Relaxed structures from a DFT study of Cu on In's site in In2O3 (Ia-3)

They can include metastable forms and reference structures, such as a clean host or a free molecule. Learned potentials proposed many of the starting structures, and made any amorphous part.

A periodic cell (CuIn63O96, charge -1, net moment 1 μB), relaxed in DD-r2SCAN (23.2% exact exchange):
160
Lattice="-10.079 0 10.079 -10.079 0 -10.079 0 -10.079 -10.079" pbc="T T T"
O -8.922 -8.971 -16.673
O -11.654 -8.888 -16.223
In -10.077 -7.56 -15.458
In -7.516 -9.727 -15.159
O -13.561 -8.891 -14.01
O -8.969 -8.521 -13.928
O -11.192 -6.595 -13.929
O -6.225 -8.975 -13.521
In -9.728 -10.073 -12.61
In -4.693 -10.076 -12.597
In -12.601 -7.564 -12.59
In -7.561 -7.563 -12.596
In -10.423 -5.039 -12.598
O -11.271 -8.981 -11.631
O -8.899 -6.151 -11.632
O -14.017 -8.53 -11.259
O -3.922 -8.518 -11.26
O -6.148 -6.604 -11.256
O -11.192 -3.483 -11.267
O -8.526 -8.893 -11.177
O -11.639 -6.231 -11.183
In -10.086 -7.567 -10.415
In -12.624 -9.745 -10.056
In -2.52 -9.735 -10.078
In -7.565 -5.378 -10.079
In -12.606 -4.709 -10.074
In -15.136 -7.619 -9.691
In -5.04 -7.557 -9.734
In -10.077 -2.519 -9.738
O -6.598 -8.892 -8.971
O -13.565 -6.248 -8.97
O -3.483 -6.23 -8.972
O -8.539 -3.862 -8.974
O -11.654 -1.191 -8.974
O -16.623 -8.957 -8.883
O -11.191 -8.526 -8.883
O -1.115 -8.518 -8.89
O -8.974 -6.606 -8.887
O -14.02 -3.492 -8.89
O -13.944 -9.016 -8.483
O -3.856 -8.972 -8.517
O -16.308 -6.151 -8.519
O -6.229 -6.142 -8.517
O -11.278 -3.936 -8.521
O -8.922 -1.108 -8.523
In -7.558 -7.556 -7.558
In -2.525 -7.555 -7.556
In -14.778 -5.055 -7.557
In -9.735 -5.033 -7.558
In -4.699 -5.024 -7.56
In -12.604 -2.523 -7.562
In -7.535 -2.483 -7.576
In -10.43 0 -7.559
In -17.615 -7.595 -7.542
In -12.622 -7.586 -7.546
O -8.885 -8.973 -6.595
O -11.262 -6.15 -6.598
O -1.198 -6.143 -6.597
O -16.307 -3.937 -6.6
O -6.229 -3.927 -6.598
O -13.934 -1.107 -6.6
O -6.143 -8.518 -6.229
O -13.998 -6.585 -6.217
O -3.941 -6.586 -6.227
O -8.961 -3.47 -6.235
O -11.194 -1.561 -6.228
O -6.542 -1.121 -6.236
O -11.623 -8.888 -6.136
O -16.286 -8.417 -6.145
O -18.617 -6.217 -6.143
O -8.515 -6.224 -6.141
O -13.561 -3.849 -6.146
O -3.486 -3.832 -6.148
In -10.073 -7.556 -5.378
In -15.119 -2.522 -5.384
In -5.056 -2.46 -5.426
In -7.558 -9.735 -5.036
In -12.592 -5.38 -5.042
In -2.526 -5.37 -5.043
In -17.644 -4.701 -5.039
In -7.546 -4.685 -5.047
In -12.599 -0.344 -5.04
In -15.125 -7.551 -4.687
In -5.039 -7.554 -4.696
In -10.065 -2.512 -4.706
O -8.498 -1.181 -3.955
O -13.553 -8.881 -3.926
O -16.686 -6.209 -3.904
O -6.597 -6.221 -3.927
O -11.627 -3.849 -3.937
O -1.56 -3.848 -3.934
O -16.228 -3.475 -3.861
O -6.134 -3.465 -3.864
O -14.001 -1.561 -3.858
O -3.938 -1.55 -3.858
O -8.968 -8.519 -3.84
O -11.178 -6.593 -3.847
O -6.223 -8.966 -3.49
O -13.926 -6.141 -3.477
O -3.85 -6.146 -3.479
O -18.978 -3.928 -3.485
O -8.883 -3.93 -3.485
O -11.256 -1.107 -3.486
In -12.591 -7.558 -2.517
In -7.548 -7.566 -2.506
In -15.464 -5.039 -2.519
In -10.409 -5.039 -2.519
In -5.383 -5.039 -2.519
In -17.64 -2.516 -2.522
In -12.591 -2.521 -2.521
In -7.548 -2.513 -2.533
In -2.522 -2.515 -2.527
In -14.772 -0.003 -2.521
O -11.256 -8.972 -1.552
O -8.883 -6.149 -1.554
O -13.925 -3.937 -1.562
O -3.85 -3.933 -1.559
O -16.304 -1.104 -1.597
O -6.222 -1.112 -1.549
O -6.134 -6.614 -1.175
O -11.177 -3.486 -1.192
O -19.048 -1.558 -1.189
O -8.968 -1.56 -1.198
O -8.498 -8.898 -1.083
O -11.626 -6.23 -1.102
O -16.685 -3.87 -1.134
O -6.597 -3.857 -1.112
O -13.553 -1.198 -1.113
O -3.482 -1.188 -1.107
In -15.125 -2.528 -0.352
In -10.065 -7.567 -0.333
In -5.039 -2.525 -0.343
In -7.546 -5.394 0.009
In -12.592 -4.699 0.003
In -17.595 -0.352 0.041
In -7.558 -0.344 -0.003
In -10.074 -2.523 0.34
O -8.516 -3.854 1.103
O -16.287 -1.662 1.106
O -11.623 -1.191 1.097
O -8.961 -6.609 1.197
O -13.998 -3.493 1.179
O -6.143 -1.56 1.19
O -11.262 -3.929 1.56
O -8.885 -1.106 1.556
In -9.735 -5.046 2.519
In -12.622 -2.494 2.508
In -7.558 -2.523 2.52
Cu -15.332 0 2.522
In -10.419 0 2.52
In -5.384 0 2.52
O -13.943 -1.064 3.446
O -8.974 -3.473 3.848
O -11.19 -1.553 3.844
O -6.598 -1.186 3.933
In -12.623 -0.334 5.018
In -10.086 -2.512 5.377
O -8.526 -1.185 6.139
O -11.272 -1.098 6.593
In -9.728 -0.006 7.571

A periodic cell (CuIn63O96, net moment 2 μB), relaxed in r2SCAN:
160
Lattice="-10.1569 0 10.1569 -10.1569 0 -10.1569 0 -10.1569 -10.1569" pbc="T T T"
In -10.542 -10.118 -17.8
O -8.982 -9.047 -16.812
O -11.816 -8.914 -16.438
In -10.198 -7.644 -15.619
In -7.628 -9.813 -15.235
O -13.66 -8.965 -14.109
O -9.054 -8.586 -14.05
O -11.269 -6.656 -14.059
O -6.277 -9.042 -13.662
In -9.814 -10.155 -12.698
In -12.696 -7.616 -12.7
In -7.619 -7.618 -12.695
In -10.503 -5.079 -12.705
O -11.353 -9.037 -11.726
O -8.96 -6.194 -11.728
O -14.118 -8.585 -11.352
O -11.273 -3.506 -11.355
O -8.583 -8.959 -11.27
O -3.969 -8.58 -11.332
O -6.183 -6.65 -11.341
O -11.728 -6.273 -11.283
In -10.155 -7.616 -10.503
In -12.696 -9.811 -10.157
In -7.609 -5.423 -10.156
In -12.695 -4.732 -10.159
In -2.566 -9.773 -10.117
In -15.237 -7.619 -9.811
In -5.04 -7.592 -9.772
In -10.158 -2.53 -9.811
O -16.807 -8.962 -9.036
O -6.618 -8.957 -9.038
O -11.272 -8.583 -8.96
O -9.031 -6.649 -8.962
O -13.663 -6.275 -9.042
O -3.421 -6.321 -8.953
O -8.585 -3.881 -9.041
O -14.116 -3.508 -8.961
O -11.736 -1.176 -9.046
O -1.203 -8.499 -8.913
O -14.04 -9.043 -8.582
O -16.433 -6.197 -8.584
O -6.255 -6.189 -8.579
O -11.352 -3.951 -8.586
O -8.974 -1.104 -8.585
O -3.836 -8.955 -8.498
In -5.403 -10.135 -7.605
In -17.78 -7.619 -7.615
In -12.697 -7.618 -7.617
In -7.614 -7.617 -7.619
Cu -2.54 -7.618 -7.617
In -14.891 -5.078 -7.618
In -9.811 -5.076 -7.619
In -4.695 -5.118 -7.591
In -12.695 -2.535 -7.618
In -7.619 -2.539 -7.617
O -1.244 -6.281 -6.736
O -11.354 -6.193 -6.651
O -14.045 -1.126 -6.654
O -8.962 -9.039 -6.65
O -16.437 -3.966 -6.648
O -6.264 -3.975 -6.649
O -16.363 -8.587 -6.272
O -6.205 -8.58 -6.269
O -14.122 -6.652 -6.274
O -3.877 -6.737 -6.32
O -9.044 -3.504 -6.276
O -11.276 -1.539 -6.278
O -11.731 -8.961 -6.192
O -18.776 -6.279 -6.195
O -8.587 -6.274 -6.198
O -13.664 -3.883 -6.196
O -3.502 -3.903 -6.188
O -6.652 -1.198 -6.193
In -10.157 -7.617 -5.423
In -15.24 -2.542 -5.422
In -5.079 -2.549 -5.422
In -7.621 -9.813 -5.074
In -2.515 -5.463 -5.117
In -12.698 -5.424 -5.077
In -17.786 -4.739 -5.082
In -7.616 -4.734 -5.08
In -12.709 -0.324 -5.1
In -5.058 -7.629 -4.753
In -15.239 -7.62 -4.731
In -10.162 -2.529 -4.738
O -13.666 -8.963 -3.95
O -16.811 -6.277 -3.964
O -6.641 -6.282 -3.972
O -11.728 -3.878 -3.965
O -1.572 -3.894 -3.974
O -8.588 -1.198 -3.96
O -9.045 -8.587 -3.877
O -11.276 -6.651 -3.882
O -16.354 -3.513 -3.882
O -6.196 -3.509 -3.879
O -14.12 -1.569 -3.886
O -3.965 -1.573 -3.879
O -6.271 -9.04 -3.509
O -14.041 -6.199 -3.507
O -3.879 -6.196 -3.539
O -19.117 -3.962 -3.508
O -8.962 -3.961 -3.512
O -11.361 -1.106 -3.516
In -9.819 -10.153 -2.528
In -12.698 -7.62 -2.534
In -7.619 -7.618 -2.538
In -15.58 -5.081 -2.536
In -10.502 -5.075 -2.541
In -5.419 -5.083 -2.549
In -17.774 -2.538 -2.54
In -12.697 -2.539 -2.538
In -7.62 -2.541 -2.537
In -2.54 -2.539 -2.538
In -14.892 -0.004 -2.536
In -4.735 0 -2.529
O -8.966 -6.196 -1.568
O -14.033 -3.973 -1.561
O -3.881 -3.964 -1.574
O -16.432 -1.118 -1.565
O -6.278 -1.117 -1.569
O -11.358 -9.04 -1.538
O -6.192 -6.649 -1.2
O -11.274 -3.51 -1.191
O -19.198 -1.57 -1.197
O -9.04 -1.566 -1.195
O -8.596 -8.954 -1.105
O -11.734 -6.27 -1.125
O -16.806 -3.88 -1.116
O -6.645 -3.883 -1.117
O -13.666 -1.201 -1.112
O -3.508 -1.185 -1.103
In -10.179 -7.607 -0.323
In -15.232 -2.55 -0.338
In -5.077 -2.537 -0.343
In -7.616 -5.423 -0.003
In -12.686 -4.755 0.023
In -17.778 -0.344 0.003
In -7.608 -0.339 0.005
In -10.154 -2.537 0.345
O -8.59 -3.887 1.118
O -11.73 -1.196 1.119
O -9.032 -6.656 1.193
O -14.119 -3.54 1.201
O -16.351 -1.575 1.199
O -6.185 -1.562 1.204
O -11.35 -3.953 1.578
O -8.957 -1.113 1.571
In -9.834 -5.1 2.529
In -12.699 -2.544 2.541
In -7.619 -2.539 2.54
In -15.583 -0.003 2.542
In -10.503 -0.001 2.541
O -14.042 -1.127 3.509
O -9.052 -3.517 3.876
O -11.278 -1.571 3.884
O -6.648 -1.192 3.962
In -12.699 -0.347 5.082
In -10.16 -2.542 5.423
O -8.592 -1.196 6.197
O -11.356 -1.115 6.654

A periodic cell (CuIn63O96, charge -1, net moment 1 μB), relaxed in r2SCAN:
160
Lattice="-10.1569 0 10.1569 -10.1569 0 -10.1569 0 -10.1569 -10.1569" pbc="T T T"
O -8.992 -9.039 -16.803
O -11.746 -8.958 -16.35
In -10.156 -7.619 -15.578
In -7.572 -9.8 -15.278
O -13.665 -8.961 -14.116
O -9.036 -8.586 -14.038
O -11.281 -6.647 -14.038
O -6.271 -9.043 -13.622
In -9.801 -10.15 -12.709
In -4.728 -10.153 -12.694
In -12.698 -7.623 -12.687
In -7.62 -7.622 -12.693
In -10.504 -5.078 -12.696
O -11.357 -9.05 -11.722
O -8.97 -6.201 -11.723
O -11.28 -3.509 -11.353
O -8.591 -8.964 -11.265
O -14.123 -8.595 -11.343
O -3.95 -8.582 -11.345
O -6.198 -6.657 -11.341
O -11.731 -6.278 -11.271
In -10.165 -7.627 -10.496
In -2.539 -9.809 -10.155
In -7.625 -5.421 -10.157
In -12.703 -4.746 -10.152
In -12.722 -9.822 -10.135
In -15.254 -7.68 -9.765
In -5.079 -7.615 -9.808
In -10.156 -2.538 -9.813
O -6.651 -8.963 -9.039
O -11.282 -8.591 -8.953
O -1.126 -8.582 -8.959
O -9.043 -6.66 -8.956
O -13.67 -6.298 -9.037
O -3.509 -6.276 -9.039
O -8.605 -3.894 -9.042
O -14.128 -3.52 -8.961
O -11.746 -1.199 -9.042
O -16.743 -9.035 -8.94
O -3.887 -9.039 -8.582
O -16.433 -6.202 -8.584
O -6.276 -6.191 -8.581
O -11.364 -3.965 -8.586
O -8.993 -1.117 -8.587
O -14.055 -9.089 -8.544
In -17.75 -7.654 -7.598
In -12.72 -7.644 -7.602
In -7.617 -7.614 -7.617
In -2.545 -7.613 -7.614
In -14.892 -5.095 -7.615
In -9.81 -5.072 -7.617
In -4.735 -5.062 -7.619
In -12.702 -2.543 -7.621
In -7.593 -2.503 -7.636
In -10.512 0 -7.617
O -11.348 -6.199 -6.65
O -16.433 -3.966 -6.653
O -6.276 -3.954 -6.65
O -14.044 -1.118 -6.653
O -8.955 -9.041 -6.646
O -1.207 -6.192 -6.649
O -6.192 -8.583 -6.275
O -14.105 -6.638 -6.263
O -3.971 -6.637 -6.273
O -9.027 -3.494 -6.283
O -11.283 -1.574 -6.275
O -6.583 -1.12 -6.296
O -11.713 -8.957 -6.184
O -16.418 -8.474 -6.187
O -18.762 -6.263 -6.192
O -8.58 -6.271 -6.19
O -13.666 -3.88 -6.195
O -3.512 -3.86 -6.197
In -5.096 -2.477 -5.469
In -10.151 -7.614 -5.42
In -15.236 -2.542 -5.427
In -7.616 -9.809 -5.074
In -12.689 -5.422 -5.08
In -2.546 -5.411 -5.082
In -17.782 -4.736 -5.078
In -7.604 -4.72 -5.087
In -12.696 -0.348 -5.079
In -15.244 -7.607 -4.721
In -5.078 -7.612 -4.731
In -10.143 -2.532 -4.743
O -13.657 -8.95 -3.954
O -6.65 -6.268 -3.955
O -11.717 -3.88 -3.966
O -1.574 -3.879 -3.963
O -8.559 -1.189 -3.988
O -9.036 -8.583 -3.87
O -11.266 -6.645 -3.877
O -16.818 -6.254 -3.931
O -16.355 -3.5 -3.893
O -6.182 -3.49 -3.896
O -14.107 -1.575 -3.889
O -3.966 -1.562 -3.891
O -6.269 -9.033 -3.515
O -14.035 -6.19 -3.502
O -3.881 -6.195 -3.504
O -19.127 -3.956 -3.511
O -8.953 -3.959 -3.511
O -11.34 -1.117 -3.512
In -7.605 -2.532 -2.553
In -12.688 -7.616 -2.536
In -7.606 -7.624 -2.524
In -15.586 -5.078 -2.539
In -10.49 -5.078 -2.539
In -5.425 -5.078 -2.539
In -17.777 -2.535 -2.542
In -12.688 -2.541 -2.541
In -2.542 -2.533 -2.547
In -14.885 -0.004 -2.541
O -11.34 -9.04 -1.565
O -8.953 -6.198 -1.566
O -14.035 -3.967 -1.575
O -3.881 -3.962 -1.573
O -16.428 -1.114 -1.612
O -6.269 -1.123 -1.562
O -6.182 -6.667 -1.182
O -11.265 -3.512 -1.2
O -19.193 -1.571 -1.196
O -9.036 -1.573 -1.208
O -8.559 -8.968 -1.09
O -11.717 -6.276 -1.111
O -16.818 -3.903 -1.147
O -6.649 -3.889 -1.123
O -13.657 -1.207 -1.123
O -3.508 -1.196 -1.118
In -15.243 -2.55 -0.357
In -10.143 -7.625 -0.335
In -5.078 -2.545 -0.346
In -7.604 -5.436 0.009
In -12.689 -4.735 0.003
In -17.729 -0.357 0.043
In -7.616 -0.348 -0.003
In -10.151 -2.543 0.342
O -8.58 -3.886 1.113
O -16.419 -1.683 1.108
O -11.713 -1.2 1.106
O -9.027 -6.663 1.205
O -14.104 -3.519 1.186
O -6.193 -1.574 1.198
O -11.348 -3.958 1.572
O -8.956 -1.116 1.569
In -9.81 -5.085 2.539
In -12.719 -2.513 2.525
In -7.617 -2.543 2.539
Cu -15.442 0 2.542
In -10.501 0 2.54
In -5.427 0 2.54
O -14.053 -1.069 3.468
O -9.043 -3.497 3.879
O -11.282 -1.566 3.875
O -6.65 -1.194 3.961
In -12.721 -0.335 5.059
In -10.165 -2.53 5.419
O -8.591 -1.193 6.188
O -11.357 -1.107 6.645
In -9.801 -0.006 7.631

A periodic cell (CuIn63O96, charge +1, net moment 3 μB), relaxed in HSEsol:
160
Lattice="-10.0584 0 10.0584 -10.0584 0 -10.0584 0 -10.0584 -10.0584" pbc="T T T"
O -8.972 -8.943 -16.628
O -11.847 -8.727 -16.249
In -10.048 -7.493 -15.442
In -7.558 -9.719 -15.078
O -13.461 -8.864 -14.062
O -8.967 -8.498 -13.914
O -11.156 -6.573 -13.926
O -6.218 -8.955 -13.532
In -9.719 -10.057 -12.57
In -4.69 -10.056 -12.556
In -12.561 -7.536 -12.584
In -7.541 -7.543 -12.567
In -10.395 -5.019 -12.576
O -11.246 -8.95 -11.621
O -8.871 -6.131 -11.613
O -13.979 -8.51 -11.281
O -8.503 -8.869 -11.162
O -3.928 -8.501 -11.208
O -6.122 -6.583 -11.233
O -11.61 -6.213 -11.178
O -11.166 -3.476 -11.247
In -10.055 -7.541 -10.4
In -12.568 -9.719 -10.064
In -7.536 -5.371 -10.059
In -12.577 -4.692 -10.066
In -2.557 -9.687 -9.994
In -15.087 -7.548 -9.728
In -5.006 -7.518 -9.678
In -10.047 -2.529 -9.734
O -13.534 -6.221 -8.961
O -8.502 -3.847 -8.952
O -11.606 -1.176 -8.964
O -16.649 -8.874 -8.948
O -6.556 -8.867 -8.948
O -11.164 -8.503 -8.876
O -8.946 -6.582 -8.872
O -3.389 -6.26 -8.861
O -13.982 -3.483 -8.876
O -1.191 -8.442 -8.71
O -13.909 -8.955 -8.521
O -16.278 -6.139 -8.511
O -6.196 -6.123 -8.498
O -11.242 -3.913 -8.506
O -8.856 -1.11 -8.521
O -3.802 -8.846 -8.403
In -17.609 -7.542 -7.551
In -12.576 -2.521 -7.559
In -10.377 -0.025 -7.608
In -10.4 -10.056 -7.54
In -5.358 -10.036 -7.529
In -12.575 -7.546 -7.546
In -7.546 -7.54 -7.543
Cu -2.571 -7.483 -7.546
In -14.748 -5.036 -7.548
In -9.72 -5.031 -7.541
In -4.665 -5.041 -7.527
In -7.53 -2.528 -7.547
O -1.237 -6.209 -6.66
O -8.873 -8.95 -6.576
O -11.249 -6.133 -6.578
O -16.278 -3.931 -6.588
O -6.21 -3.932 -6.574
O -13.902 -1.125 -6.595
O -3.849 -6.642 -6.276
O -16.235 -8.505 -6.212
O -6.144 -8.495 -6.211
O -13.993 -6.591 -6.216
O -8.968 -3.462 -6.22
O -11.156 -1.459 -6.221
O -11.617 -8.868 -6.131
O -18.577 -6.205 -6.148
O -8.509 -6.211 -6.133
O -3.479 -3.85 -6.126
O -13.525 -3.841 -6.136
O -6.597 -1.182 -6.136
In -10.059 -7.544 -5.363
In -15.102 -2.531 -5.378
In -5.034 -2.511 -5.361
In -2.495 -5.38 -5.062
In -7.545 -9.718 -5.023
In -12.576 -5.378 -5.025
In -17.606 -4.684 -5.03
In -7.546 -4.688 -5.026
In -12.61 -0.419 -5.023
In -15.095 -7.546 -4.684
In -5.012 -7.543 -4.721
In -10.053 -2.51 -4.686
O -13.533 -8.869 -3.899
O -16.649 -6.218 -3.926
O -6.572 -6.221 -3.935
O -11.609 -3.839 -3.932
O -1.552 -3.842 -3.932
O -8.513 -1.184 -3.919
O -8.949 -8.506 -3.828
O -11.166 -6.591 -3.827
O -16.19 -3.483 -3.842
O -6.137 -3.474 -3.84
O -13.999 -1.565 -3.834
O -3.926 -1.548 -3.834
O -6.178 -8.948 -3.485
O -13.902 -6.139 -3.472
O -3.838 -6.146 -3.517
O -18.928 -3.921 -3.479
O -8.871 -3.925 -3.476
O -11.254 -1.113 -3.48
In -9.723 -10.051 -2.492
In -12.577 -7.546 -2.492
In -7.537 -7.543 -2.512
In -15.427 -5.034 -2.511
In -10.393 -5.035 -2.512
In -5.363 -5.032 -2.527
In -17.599 -2.516 -2.519
In -12.568 -2.536 -2.498
In -7.545 -2.516 -2.507
In -2.517 -2.506 -2.51
In -14.745 -0.012 -2.512
O -3.84 -3.927 -1.562
O -16.268 -1.11 -1.555
O -11.244 -8.952 -1.456
O -8.873 -6.14 -1.542
O -13.89 -3.945 -1.535
O -6.22 -1.104 -1.549
O -6.125 -6.583 -1.194
O -11.155 -3.49 -1.178
O -19.006 -1.554 -1.188
O -8.956 -1.548 -1.185
O -8.51 -8.866 -1.087
O -11.612 -6.223 -1.088
O -16.638 -3.841 -1.106
O -6.577 -3.845 -1.106
O -13.531 -1.194 -1.106
O -3.479 -1.175 -1.078
In -10.074 -7.536 -0.301
In -15.081 -2.53 -0.336
In -5.032 -2.515 -0.339
In -7.54 -5.367 -0.005
In -12.554 -4.706 0.029
In -17.586 -0.345 -0.012
In -7.536 -0.334 0.006
In -10.055 -2.508 0.343
O -8.509 -3.848 1.105
O -11.615 -1.185 1.108
O -8.958 -6.593 1.19
O -13.978 -3.505 1.191
O -16.183 -1.559 1.186
O -6.12 -1.541 1.197
O -11.244 -3.908 1.565
O -8.868 -1.099 1.555
In -9.74 -5.033 2.501
In -12.578 -2.507 2.521
In -7.545 -2.512 2.513
In -15.434 0 2.515
O -13.91 -1.103 3.483
O -8.963 -3.481 3.839
O -11.17 -1.547 3.85
O -6.576 -1.181 3.928
In -12.576 -0.334 5.038
In -10.059 -2.506 5.372
O -8.507 -1.182 6.141
O -11.247 -1.087 6.599

A periodic cell (CuIn63O96, net moment 2 μB), relaxed in HSEsol:
160
Lattice="-10.0584 0 10.0584 -10.0584 0 -10.0584 0 -10.0584 -10.0584" pbc="T T T"
In -10.441 -10.018 -17.626
O -8.895 -8.959 -16.647
O -11.706 -8.821 -16.283
In -10.1 -7.569 -15.469
In -7.555 -9.718 -15.087
O -13.529 -8.877 -13.973
O -8.968 -8.505 -13.913
O -11.159 -6.59 -13.923
O -6.218 -8.955 -13.532
In -9.72 -10.056 -12.575
In -12.573 -7.542 -12.577
In -7.545 -7.544 -12.572
In -10.4 -5.03 -12.582
O -11.244 -8.95 -11.61
O -8.871 -6.133 -11.613
O -8.502 -8.87 -11.16
O -13.981 -8.504 -11.244
O -3.931 -8.498 -11.222
O -6.121 -6.583 -11.231
O -11.612 -6.213 -11.174
O -11.162 -3.474 -11.246
In -10.056 -7.542 -10.401
In -12.573 -9.717 -10.058
In -7.534 -5.37 -10.057
In -12.572 -4.686 -10.06
In -2.54 -9.677 -10.017
In -15.089 -7.545 -9.716
In -4.989 -7.519 -9.676
In -10.06 -2.505 -9.717
O -6.55 -8.869 -8.951
O -13.532 -6.216 -8.955
O -8.504 -3.841 -8.954
O -11.62 -1.164 -8.958
O -16.641 -8.873 -8.949
O -11.162 -8.502 -8.871
O -8.943 -6.582 -8.873
O -3.383 -6.267 -8.862
O -13.98 -3.477 -8.872
O -1.196 -8.412 -8.82
O -13.902 -8.956 -8.501
O -16.275 -6.136 -8.503
O -6.194 -6.129 -8.498
O -11.243 -3.913 -8.505
O -8.886 -1.092 -8.504
O -3.792 -8.863 -8.41
In -5.349 -10.036 -7.531
In -17.608 -7.545 -7.541
In -12.574 -7.544 -7.543
In -7.54 -7.543 -7.545
Cu -2.515 -7.544 -7.543
In -4.648 -5.07 -7.518
In -14.747 -5.029 -7.544
In -9.716 -5.027 -7.545
In -12.572 -2.51 -7.544
In -7.545 -2.515 -7.543
O -1.239 -6.225 -6.676
O -8.873 -8.952 -6.583
O -11.245 -6.132 -6.585
O -16.279 -3.929 -6.581
O -6.204 -3.938 -6.582
O -13.907 -1.114 -6.588
O -3.835 -6.676 -6.266
O -16.204 -8.506 -6.213
O -6.144 -8.499 -6.21
O -13.986 -6.586 -6.215
O -8.956 -3.472 -6.217
O -11.166 -1.521 -6.219
O -11.616 -8.872 -6.131
O -18.597 -6.219 -6.135
O -8.506 -6.215 -6.137
O -3.47 -3.865 -6.128
O -13.533 -3.843 -6.135
O -6.585 -1.188 -6.132
In -10.059 -7.543 -5.37
In -15.092 -2.517 -5.368
In -5.029 -2.525 -5.369
In -2.49 -5.411 -5.069
In -12.586 -0.319 -5.051
In -7.547 -9.719 -5.024
In -12.575 -5.371 -5.028
In -17.614 -4.695 -5.033
In -7.542 -4.69 -5.031
In -5.007 -7.556 -4.709
In -15.091 -7.546 -4.685
In -10.064 -2.504 -4.694
O -13.536 -8.875 -3.912
O -16.646 -6.218 -3.926
O -6.573 -6.223 -3.936
O -1.555 -3.856 -3.937
O -11.612 -3.838 -3.928
O -8.507 -1.188 -3.923
O -8.959 -8.506 -3.837
O -11.166 -6.584 -3.842
O -16.195 -3.482 -3.842
O -6.135 -3.478 -3.84
O -13.984 -1.552 -3.846
O -3.927 -1.556 -3.84
O -6.212 -8.954 -3.477
O -13.903 -6.138 -3.476
O -3.84 -6.136 -3.508
O -18.93 -3.924 -3.476
O -8.873 -3.923 -3.48
O -11.253 -1.093 -3.486
In -9.724 -10.054 -2.503
In -12.575 -7.546 -2.509
In -7.545 -7.544 -2.514
In -15.428 -5.032 -2.511
In -10.399 -5.025 -2.516
In -5.365 -5.034 -2.524
In -17.601 -2.513 -2.515
In -12.574 -2.515 -2.514
In -7.546 -2.516 -2.512
In -2.515 -2.515 -2.514
In -14.748 -0.004 -2.511
In -4.689 0 -2.504
O -8.877 -6.134 -1.55
O -3.841 -3.927 -1.557
O -6.218 -1.105 -1.551
O -11.249 -8.952 -1.52
O -13.895 -3.937 -1.542
O -16.275 -1.107 -1.547
O -6.131 -6.582 -1.19
O -11.164 -3.478 -1.181
O -19.012 -1.552 -1.187
O -8.953 -1.548 -1.185
O -8.516 -8.865 -1.092
O -11.619 -6.211 -1.113
O -16.64 -3.841 -1.104
O -6.578 -3.843 -1.106
O -13.536 -1.191 -1.1
O -3.476 -1.174 -1.091
In -10.082 -7.532 -0.319
In -15.084 -2.526 -0.334
In -5.028 -2.512 -0.339
In -7.542 -5.369 -0.003
In -12.562 -4.71 0.024
In -17.606 -0.34 0.003
In -7.534 -0.335 0.005
In -10.055 -2.512 0.341
O -8.508 -3.847 1.106
O -11.614 -1.186 1.108
O -8.945 -6.589 1.182
O -13.982 -3.509 1.191
O -16.191 -1.558 1.189
O -6.123 -1.543 1.194
O -11.241 -3.915 1.56
O -8.868 -1.101 1.553
In -9.74 -5.052 2.503
In -12.576 -2.52 2.516
In -7.545 -2.515 2.515
In -15.432 -0.003 2.518
In -10.401 -0.001 2.516
O -13.904 -1.116 3.478
O -8.966 -3.487 3.836
O -11.168 -1.553 3.845
O -6.581 -1.182 3.925
In -12.576 -0.343 5.033
In -10.062 -2.518 5.37
O -8.511 -1.186 6.137
O -11.248 -1.103 6.587
